Relaxed structures: Ia-3 Lu2O3(110) on Pnma GdGaO3(100)

1 cell of Lu2O3(110) on 2 of GdGaO3(100), with [1-11] along [01-1]; the film is strained by +4.7% and +3.2% in the plane and −3.0% along its normal. The learned potential PET-MAD placed the film on the substrate, for up to three pairs of terminations. DFT then relaxed up to 6 Å on each side of the interface, with the rest of the substrate held and the rest of the film rigid, and the same atoms of each slab alone.

The interface (28 Ga, 28 Gd, 40 Lu and 144 O atoms), relaxed in r2SCAN+rVV10:
240
Lattice="5.2852 7.5784 0 -5.2852 7.5784 0 0 0 50.4" pbc="T T F"
O -1.736 3.644 6.996
O -1.735 7.726 6.998
O 3.55 7.726 6.998
O -1.736 11.223 6.996
O 0.559 1.896 7.609
Gd -2.484 5.686 7.627
Gd 2.801 5.686 7.627
O 0.559 9.474 7.609
Ga -0.117 3.662 7.962
O -0.316 5.684 7.96
Ga -0.116 7.709 7.963
Ga 5.169 7.709 7.963
Ga -0.117 11.24 7.962
O -0.316 13.263 7.96
Gd -2.591 9.476 8.087
Gd 2.694 9.476 8.087
O 1.566 4.185 8.928
O -3.719 7.183 8.928
O 1.566 7.183 8.928
O 1.566 11.763 8.928
O -1.009 3.39 9.628
O -1.006 7.973 9.631
O 4.279 7.973 9.631
O -1.009 10.969 9.628
Gd 0.147 5.684 10.244
Gd 0.147 13.263 10.244
O -3.206 9.474 10.399
O 2.079 9.474 10.399
Ga -2.654 7.6 10.597
Ga 2.631 7.6 10.597
Ga -2.655 11.347 10.598
Ga 2.631 11.347 10.598
O -2.103 5.684 10.726
O 3.182 5.684 10.726
Gd -0.083 1.895 11.011
Gd -0.083 9.473 11.011
O 1.068 4.203 11.733
O -4.216 7.164 11.733
O 1.069 7.164 11.733
O 1.068 11.782 11.733
O -1.595 3.397 12.27
O -1.595 7.971 12.27
O 3.69 7.971 12.27
O -1.595 10.975 12.27
Gd -2.731 5.684 13.027
Gd 2.554 5.684 13.027
O 0.527 1.895 13.209
O 0.527 9.473 13.209
Ga 0 0 13.375
Ga 0 3.789 13.375
Ga 0 7.578 13.375
Ga 0 11.367 13.375
O -0.527 5.684 13.541
O -0.527 13.262 13.541
Gd -2.554 9.473 13.723
Gd 2.731 9.473 13.723
O 1.595 4.181 14.48
O -3.69 7.186 14.48
O 1.595 7.186 14.48
O 1.595 11.76 14.48
O -1.048 3.397 15.034
O -1.047 7.97 15.034
O 4.238 7.97 15.034
O -1.047 10.975 15.034
Gd 0.088 5.684 15.791
Gd 0.088 13.262 15.791
O -3.17 9.473 15.973
O 2.115 9.473 15.973
Ga -2.643 3.789 16.139
Ga 2.643 3.789 16.139
Ga -2.643 7.578 16.139
Ga 2.643 7.578 16.139
O -2.115 5.684 16.305
O 3.17 5.684 16.305
Gd -0.088 1.895 16.487
Gd -0.088 9.473 16.487
O 1.048 4.181 17.244
O -4.238 7.186 17.244
O 1.048 7.186 17.244
O 1.047 11.76 17.244
O -1.595 3.397 17.798
O -1.595 7.971 17.798
O 3.69 7.971 17.798
O -1.595 10.975 17.798
Gd -2.731 5.684 18.555
Gd 2.554 5.684 18.555
O 0.527 1.895 18.738
O 0.527 9.473 18.738
Ga 0 0 18.903
Ga 0 3.789 18.903
Ga 0 7.578 18.903
Ga 0 11.367 18.903
O -0.527 5.684 19.069
O -0.527 13.262 19.069
Gd -2.554 9.473 19.251
Gd 2.731 9.473 19.251
O 1.595 4.181 20.008
O -3.69 7.186 20.008
O 1.595 7.186 20.008
O 1.595 11.76 20.008
O -1.061 3.379 20.548
O -1.067 7.989 20.548
O 4.228 7.941 20.587
O -1.057 11.009 20.601
Gd 0.12 5.675 21.27
Gd 0.025 13.267 21.287
O -3.134 9.484 21.544
Ga -2.624 3.798 21.646
O 2.159 9.467 21.551
Ga 2.641 7.532 21.732
Ga -2.62 7.581 21.666
Ga 2.648 3.819 21.761
O -2.092 5.688 21.841
O 3.131 5.675 21.938
Gd -0.093 1.893 22.027
Gd -0.091 9.471 22.02
O 0.936 7.294 22.613
O 0.958 4.075 22.653
O -4.237 7.204 22.672
O 1.041 11.749 22.666
O -1.6 3.409 23.375
O 3.693 7.887 23.438
O -1.643 7.984 23.426
O -1.646 11.047 23.542
Gd -2.755 5.675 24.079
Ga 0.017 7.469 24.24
Ga 0.024 3.938 24.267
Ga -5.169 7.486 24.287
O 0.37 9.514 24.299
Ga 0.113 11.43 24.284
O 0.315 1.846 24.37
O -0.609 5.697 24.581
Gd 2.736 5.675 24.633
O -0.351 13.254 24.591
Gd 2.631 9.437 24.804
Gd -2.768 9.495 24.976
O 1.526 7.449 25.314
O 1.473 3.95 25.43
O -3.603 7.358 25.399
O 1.715 11.528 25.364
O 2.925 5.776 26.969
O 2.948 9.382 27.012
O -2.927 9.51 27.222
Lu 1.38 11.053 27.414
Lu -3.748 7.398 27.54
Lu 1.467 7.514 27.457
Lu 1.566 4.135 27.597
O 0.169 9.339 27.676
O 0.632 13.028 27.724
O 0.241 5.837 27.778
Lu -1.116 13.47 28.833
O -2.608 3.779 29.013
O -2.214 7.263 28.953
Lu -1.508 9.417 29.015
O 0.145 0.292 29.052
Lu 3.858 9.447 29.073
O 0.157 3.407 29.188
O -2.243 11.57 29.213
Lu -1.057 5.344 29.349
O 2.648 7.511 29.261
O 0.141 9.565 30.543
Lu -3.724 7.233 30.69
O 0.091 13.051 30.658
O 0.545 5.792 30.818
Lu 1.539 3.725 30.873
O -2.732 9.268 30.938
Lu 1.534 11.326 30.91
Lu 1.509 7.827 31.087
O 2.962 9.594 31.102
O -2.378 5.538 31.193
Lu -1.109 9.707 32.411
O 0 3.495 32.46
O -4.836 7.601 32.462
Lu -0.726 5.644 32.629
O -2.369 11.651 32.58
Lu -0.788 13.222 32.629
O 2.906 7.194 32.673
Lu -1.096 1.577 32.837
O 0.008 7.799 32.795
O 0.44 11.251 32.794
O -2.376 5.748 34.075
Lu 1.504 3.465 34.17
O -2.325 9.244 34.156
O 2.555 9.588 34.284
Lu -3.748 7.532 34.384
Lu 1.537 7.532 34.382
O 0.515 5.475 34.482
Lu 1.572 11.599 34.596
O 0.112 13.399 34.614
O 0.163 1.731 34.692
Lu -1.115 5.91 35.93
O 2.627 3.818 35.973
O 3.065 7.266 35.971
O 0.166 7.866 36.094
Lu -1.421 9.419 36.139
Lu 3.8 9.421 36.139
O 0.155 10.99 36.186
O -2.212 3.989 36.308
O -2.662 7.459 36.307
Lu -1.103 12.939 36.354
O 0.153 1.971 37.587
O 0.114 5.471 37.67
Lu 1.576 7.25 37.68
O 0.534 13.376 37.801
Lu 1.538 3.745 37.897
Lu 1.536 11.323 37.896
O 2.535 9.268 37.992
Lu -3.789 7.818 38.111
O -2.325 9.594 38.122
O 2.92 5.515 38.207
Lu -1.091 2.126 39.458
O 0.432 7.63 39.497
O -0.02 11.049 39.486
O -2.384 4.099 39.626
Lu -0.789 5.641 39.646
O -2.378 7.196 39.701
Lu -0.731 13.242 39.664
O 0.006 0.206 39.812
O 0.484 3.674 39.863
Lu -1.127 9.133 39.85
O 2.877 5.837 41.13
O 2.89 9.262 41.14
Lu 1.448 11.078 41.244
O -2.776 9.552 41.364
Lu 1.478 7.561 41.518
O 0.485 13.048 41.525
Lu -3.779 7.453 41.571
O 0.056 5.806 41.662
Lu 1.533 4.002 41.794
O 0.092 9.342 41.829
O -0.038 0.287 42.927
Lu 4.022 6.013 42.914
O 2.587 11.395 43.015
O -2.123 7.302 43.112
Lu -1.576 9.438 43.051
Lu 3.798 9.406 43.061
O 0.017 3.492 43.196
Lu -1.248 5.264 43.215
O -1.988 11.529 43.264
O 2.562 7.565 43.371

The strained slab of Ia-3 Lu2O3(110) alone (40 Lu and 60 O atoms), relaxed in r2SCAN+rVV10:
100
Lattice="5.2852 7.5784 0 -5.2852 7.5784 0 0 0 30.24" pbc="T T F"
O 2.841 5.798 7.031
O 2.878 9.33 7.101
O -3.132 9.582 7.316
Lu 1.474 10.92 7.275
Lu -3.749 7.547 7.445
Lu 1.606 7.496 7.421
O 0.725 13.052 7.361
Lu 1.607 4.125 7.583
O 0.197 5.853 7.623
O 0.173 9.368 7.628
Lu -1.048 13.446 8.657
O -2.27 7.289 8.842
O 0.154 0.247 8.941
Lu -1.538 9.444 8.924
O 2.612 11.361 8.926
Lu 3.855 9.45 9.014
O 0.126 3.457 9.132
Lu -1.072 5.364 9.233
O 2.662 7.475 9.225
O -2.25 11.594 9.165
O 0.118 9.564 10.479
O 0.097 13.045 10.549
Lu -3.729 7.228 10.609
O 0.513 5.809 10.725
Lu 1.518 3.741 10.807
Lu 1.509 11.32 10.825
O -2.757 9.276 10.861
Lu 1.486 7.829 11.013
O 2.941 9.598 11.028
O -2.385 5.55 11.096
Lu -1.129 9.71 12.33
O -0.019 3.498 12.378
O -4.856 7.604 12.38
Lu -0.745 5.647 12.547
O -2.389 11.655 12.499
Lu -0.808 13.226 12.547
O 2.887 7.198 12.591
O -0.011 7.803 12.713
O 0.421 11.254 12.712
Lu 4.17 9.158 12.755
O -2.396 5.751 13.994
Lu 1.484 3.468 14.088
O -2.344 9.247 14.074
O 2.535 9.591 14.202
Lu -3.768 7.536 14.302
Lu 1.517 7.535 14.301
O 0.495 5.478 14.4
Lu 1.553 11.603 14.514
O 0.093 13.402 14.532
O 0.144 1.735 14.61
Lu -1.134 5.914 15.848
O 2.607 3.821 15.891
O 3.045 7.27 15.89
O 0.147 7.869 16.012
Lu -1.44 9.423 16.058
Lu 3.78 9.425 16.057
O 0.135 10.993 16.104
O -2.232 3.993 16.226
O -2.681 7.463 16.225
Lu -1.122 12.942 16.272
O 0.133 1.974 17.506
O 0.094 5.475 17.588
Lu 1.557 7.254 17.598
O 0.514 13.379 17.72
Lu 1.518 3.749 17.815
Lu 1.516 11.326 17.814
O 2.516 9.271 17.91
Lu -3.808 7.821 18.03
O -2.345 9.597 18.04
O 2.9 5.518 18.125
Lu -1.111 2.129 19.376
O 0.412 7.633 19.415
O -0.04 11.053 19.404
O -2.404 4.103 19.544
Lu -0.809 5.644 19.565
O -2.397 7.2 19.619
Lu -0.75 13.245 19.582
O -0.013 0.209 19.73
O 0.465 3.677 19.781
Lu -1.147 9.136 19.769
O 2.858 5.84 21.048
O 2.871 9.265 21.058
Lu 1.428 11.081 21.162
O -2.796 9.556 21.282
Lu 1.458 7.564 21.436
O 0.465 13.051 21.444
Lu -3.798 7.456 21.489
O 0.037 5.809 21.58
Lu 1.513 4.005 21.712
O 0.072 9.346 21.747
O -0.058 0.29 22.845
Lu 4.003 6.016 22.833
O 2.567 11.398 22.933
O -2.142 7.306 23.03
Lu -1.595 9.441 22.969
Lu 3.779 9.409 22.979
O -0.002 3.495 23.114
Lu -1.268 5.268 23.133
O -2.007 11.532 23.182
O 2.542 7.568 23.289

The interface (28 Ga, 28 Gd, 40 Lu and 144 O atoms), relaxed in r2SCAN+rVV10:
240
Lattice="5.2852 7.5784 0 -5.2852 7.5784 0 0 0 50.4" pbc="T T F"
O -1.736 3.644 6.958
O -1.735 7.726 6.96
O 3.55 7.726 6.96
O -1.736 11.223 6.958
O 0.559 1.896 7.571
Gd -2.484 5.686 7.589
Gd 2.801 5.686 7.589
O 0.559 9.474 7.571
Ga -0.117 3.662 7.923
O -0.316 5.684 7.921
Ga -0.116 7.709 7.925
Ga 5.169 7.709 7.925
Ga -0.117 11.24 7.923
O -0.316 13.263 7.921
Gd -2.591 9.476 8.048
Gd 2.694 9.476 8.048
O 1.566 4.185 8.89
O -3.719 7.183 8.89
O 1.566 7.183 8.89
O 1.566 11.763 8.89
O -1.009 3.39 9.589
O -1.006 7.973 9.593
O 4.279 7.973 9.593
O -1.009 10.969 9.589
Gd 0.147 5.684 10.206
Gd 0.147 13.263 10.206
O -3.206 9.474 10.361
O 2.079 9.474 10.361
Ga -2.654 7.6 10.559
Ga 2.631 7.6 10.559
Ga -2.655 11.347 10.559
Ga 2.631 11.347 10.559
O -2.103 5.684 10.688
O 3.182 5.684 10.688
Gd -0.083 1.895 10.972
Gd -0.083 9.473 10.972
O 1.068 4.203 11.694
O -4.216 7.164 11.695
O 1.069 7.164 11.695
O 1.068 11.782 11.694
O -1.595 3.397 12.231
O -1.595 7.971 12.231
O 3.69 7.971 12.231
O -1.595 10.975 12.231
Gd -2.731 5.684 12.989
Gd 2.554 5.684 12.989
O 0.527 1.895 13.171
O 0.527 9.473 13.171
Ga 0 0 13.337
Ga 0 3.789 13.337
Ga 0 7.578 13.337
Ga 0 11.367 13.337
O -0.527 5.684 13.502
O -0.527 13.262 13.502
Gd -2.554 9.473 13.684
Gd 2.731 9.473 13.684
O 1.595 4.181 14.442
O -3.69 7.186 14.442
O 1.595 7.186 14.442
O 1.595 11.76 14.442
O -1.048 3.397 14.996
O -1.047 7.97 14.996
O 4.238 7.97 14.996
O -1.047 10.975 14.996
Gd 0.088 5.684 15.753
Gd 0.088 13.262 15.753
O -3.17 9.473 15.935
O 2.115 9.473 15.935
Ga -2.643 3.789 16.101
Ga 2.643 3.789 16.101
Ga -2.643 7.578 16.101
Ga 2.643 7.578 16.101
O -2.115 5.684 16.267
O 3.17 5.684 16.267
Gd -0.088 1.895 16.449
Gd -0.088 9.473 16.449
O 1.048 4.181 17.206
O -4.238 7.186 17.206
O 1.048 7.186 17.206
O 1.047 11.76 17.206
O -1.595 3.397 17.76
O -1.595 7.971 17.76
O 3.69 7.971 17.76
O -1.595 10.975 17.76
Gd -2.731 5.684 18.517
Gd 2.554 5.684 18.517
O 0.527 1.895 18.699
O 0.527 9.473 18.699
Ga 0 0 18.865
Ga 0 3.789 18.865
Ga 0 7.578 18.865
Ga 0 11.367 18.865
O -0.527 5.684 19.031
O -0.527 13.262 19.031
Gd -2.554 9.473 19.213
Gd 2.731 9.473 19.213
O 1.595 4.181 19.97
O -3.69 7.186 19.97
O 1.595 7.186 19.97
O 1.595 11.76 19.97
O -1.057 3.431 20.544
O 4.222 7.978 20.516
O -1.07 10.966 20.506
O -1.059 7.944 20.556
Gd 0.043 5.673 21.247
Gd 0.099 13.269 21.235
O -3.141 9.458 21.513
O 2.177 9.477 21.506
Ga 2.652 7.56 21.618
Ga -2.615 11.361 21.649
Ga -2.641 3.843 21.693
Ga -2.641 7.547 21.697
O 3.179 5.677 21.831
O -2.136 5.702 21.916
Gd -0.106 1.898 21.989
Gd -0.07 9.49 21.959
O 1.044 4.151 22.64
O 1.033 7.196 22.63
O -4.334 7.301 22.602
O 0.949 11.673 22.569
O -1.589 3.478 23.383
O 3.655 7.93 23.363
O -1.622 10.942 23.372
O -1.632 7.892 23.509
Gd 2.519 5.693 24.1
Ga 0.109 7.553 24.24
O 0.43 9.472 24.206
Ga 0.063 11.448 24.215
Ga 0.004 14.965 24.208
O 0.255 1.928 24.341
Ga 0.111 3.873 24.255
O -0.605 13.205 24.535
Gd -2.51 5.713 24.567
O -0.312 5.692 24.593
Gd 2.688 9.506 24.801
Gd -2.803 9.419 24.86
O 1.681 3.972 25.34
O 1.636 7.466 25.349
O 1.632 11.502 25.261
O -3.837 7.385 25.354
O -2.276 5.702 26.973
O -2.798 9.364 27.08
O 3.069 9.478 27.091
Lu 1.598 7.881 27.405
Lu 1.626 11.407 27.409
Lu 1.85 3.919 27.474
Lu -3.862 7.19 27.514
O 0.326 9.707 27.49
O 2.469 5.944 27.665
O 0.303 12.959 27.662
O 0.147 3.894 28.652
O 0.128 7.356 28.841
Lu -1.254 9.197 28.765
Lu -1.252 5.664 28.946
O 5.025 7.772 28.929
Lu -1.207 13.301 29.046
Lu -1.174 2.18 29.179
O -2.227 11.203 29.204
O -2.602 3.926 29.296
O -2.646 7.404 29.281
Lu 1.386 4.074 30.622
O -0.183 9.501 30.634
O 0.295 13.015 30.686
O 2.628 5.995 30.808
Lu 1.036 7.544 30.82
Lu -4.281 7.556 30.787
O 2.653 9.103 30.756
O 0.233 2.158 30.923
O -0.192 5.577 30.939
Lu 1.374 11.065 30.994
O -2.641 7.659 32.231
O -2.693 11.155 32.311
Lu -1.236 12.954 32.325
O -2.287 3.92 32.439
Lu -1.269 1.864 32.538
Lu -1.269 9.443 32.539
O 5.038 7.385 32.637
Lu -1.304 5.932 32.752
O 0.156 7.731 32.769
O 0.105 11.22 32.847
O 2.926 5.729 34.128
Lu -3.903 7.821 34.085
O 2.488 9.177 34.127
O 0.102 2.198 34.249
Lu 1.689 3.752 34.295
O 0.113 5.322 34.341
Lu 1.753 11.332 34.294
O -2.805 5.9 34.463
Lu 1.371 7.271 34.509
O -2.356 9.37 34.462
O 0.115 11.46 35.743
O -5.131 7.382 35.825
Lu 3.977 9.161 35.835
O -0.266 7.708 35.957
O -2.267 3.6 36.147
Lu -1.268 5.655 36.051
Lu -1.27 13.234 36.052
O 2.593 3.926 36.277
Lu -1.228 9.729 36.267
O 2.633 7.426 36.362
O -0.181 1.933 37.643
O 0.268 5.406 37.641
Lu 1.377 11.618 37.593
O -2.648 5.984 37.762
Lu -4.229 7.555 37.81
Lu 0.994 7.555 37.81
O -2.638 9.105 37.854
Lu 1.364 3.487 38.018
O 0.26 9.71 37.976
O -0.172 13.162 37.975
O 2.633 7.644 39.258
O 2.579 11.171 39.349
Lu -1.243 5.37 39.372
O -2.281 11.507 39.494
Lu -1.267 1.872 39.558
Lu -1.277 9.456 39.575
O -0.272 7.385 39.657
Lu 3.972 5.958 39.762
O -5.12 7.729 39.831
O 0.128 3.636 39.905
O -2.414 5.737 41.167
Lu 1.313 7.828 41.169
O -2.802 9.18 41.229
O 0.11 9.754 41.261
Lu 1.662 11.33 41.393
Lu 1.775 3.746 41.492
O 2.501 5.913 41.545
O 2.916 9.394 41.469
O 0.078 12.947 41.461
Lu -4 7.343 41.769
O 0.068 3.827 42.791
O 0.065 7.35 42.808
Lu -1.363 9.08 42.843
Lu -1.362 5.693 42.999
Lu -1.305 13.237 42.971
Lu -1.241 2.263 43.142
O 4.793 7.722 43.092
O -1.919 11.194 43.126
O -2.668 3.858 43.321
O -2.599 7.414 43.403

The strained slab of Ia-3 Lu2O3(110) alone (40 Lu and 60 O atoms), relaxed in r2SCAN+rVV10:
100
Lattice="5.2852 7.5784 0 -5.2852 7.5784 0 0 0 30.24" pbc="T T F"
O -2.34 5.609 7.026
Lu 1.488 7.938 7.186
O -3.058 9.235 7.152
O 0.228 9.695 7.211
Lu 1.825 3.751 7.34
O 2.361 5.896 7.312
Lu 1.725 11.375 7.336
O 2.917 9.386 7.379
Lu -3.789 7.171 7.483
O 0.281 12.893 7.466
O 0.155 3.853 8.542
Lu -1.292 9.181 8.596
O 0.169 7.386 8.706
O 5.049 7.71 8.839
Lu -1.255 13.308 8.818
Lu -1.235 5.627 8.86
O -2.27 11.218 9.004
Lu -1.199 2.115 9.123
O -2.636 3.927 9.227
O -2.628 7.343 9.222
Lu 1.375 4.063 10.502
O -0.225 9.51 10.488
O 0.23 12.986 10.532
O 2.618 5.981 10.64
Lu -4.307 7.523 10.692
Lu 1.039 7.551 10.702
O 2.632 9.095 10.715
O 0.25 2.133 10.85
O -0.179 5.567 10.839
Lu 1.337 11.065 10.893
O -2.657 7.659 12.118
O -2.708 11.155 12.199
Lu -1.251 12.954 12.213
O -2.303 3.92 12.327
Lu -1.285 1.864 12.425
Lu -1.285 9.443 12.427
O 5.023 7.385 12.525
Lu -1.32 5.931 12.639
O 0.14 7.731 12.656
O 0.089 11.22 12.734
O 2.911 5.729 14.016
Lu -3.918 7.821 13.973
O 2.472 9.177 14.014
O 0.086 2.198 14.136
Lu 1.673 3.752 14.182
O 0.098 5.322 14.228
Lu 1.738 11.332 14.181
O -2.371 9.37 14.35
O -2.821 5.9 14.35
Lu 1.355 7.271 14.397
O 0.099 11.46 15.63
O -5.147 7.382 15.713
Lu 3.961 9.161 15.723
O -0.282 7.708 15.844
Lu -1.284 5.655 15.939
Lu -1.286 13.234 15.94
O -2.283 3.6 16.034
O 2.578 3.926 16.165
O 2.617 7.426 16.249
Lu -1.244 9.729 16.154
O -0.197 1.933 17.53
O 0.252 5.406 17.529
Lu 1.361 11.617 17.48
O -2.664 5.984 17.649
Lu -4.245 7.555 17.697
Lu 0.978 7.554 17.697
O -2.654 9.105 17.742
Lu 1.348 3.487 17.906
O 0.244 9.71 17.864
O -0.188 13.162 17.863
O 2.618 7.644 19.146
O 2.563 11.171 19.236
Lu -1.258 5.37 19.26
Lu -1.283 1.872 19.446
O -2.297 11.506 19.382
O -0.288 7.385 19.544
Lu -1.293 9.456 19.463
Lu 3.956 5.958 19.649
O -5.136 7.729 19.718
O 0.113 3.635 19.792
O -2.43 5.737 21.055
Lu 1.298 7.828 21.057
O -2.817 9.18 21.116
O 0.094 9.754 21.148
Lu 1.647 11.33 21.28
O 0.063 12.947 21.348
Lu 1.759 3.746 21.379
O 2.485 5.913 21.433
O 2.901 9.394 21.356
Lu -4.016 7.342 21.656
O 0.052 3.827 22.678
O 0.049 7.349 22.695
Lu -1.379 9.08 22.731
Lu -1.378 5.693 22.886
Lu -1.321 13.237 22.859
Lu -1.257 2.263 23.029
O 4.778 7.722 22.979
O -1.935 11.194 23.013
O -2.684 3.858 23.208
O -2.615 7.414 23.29
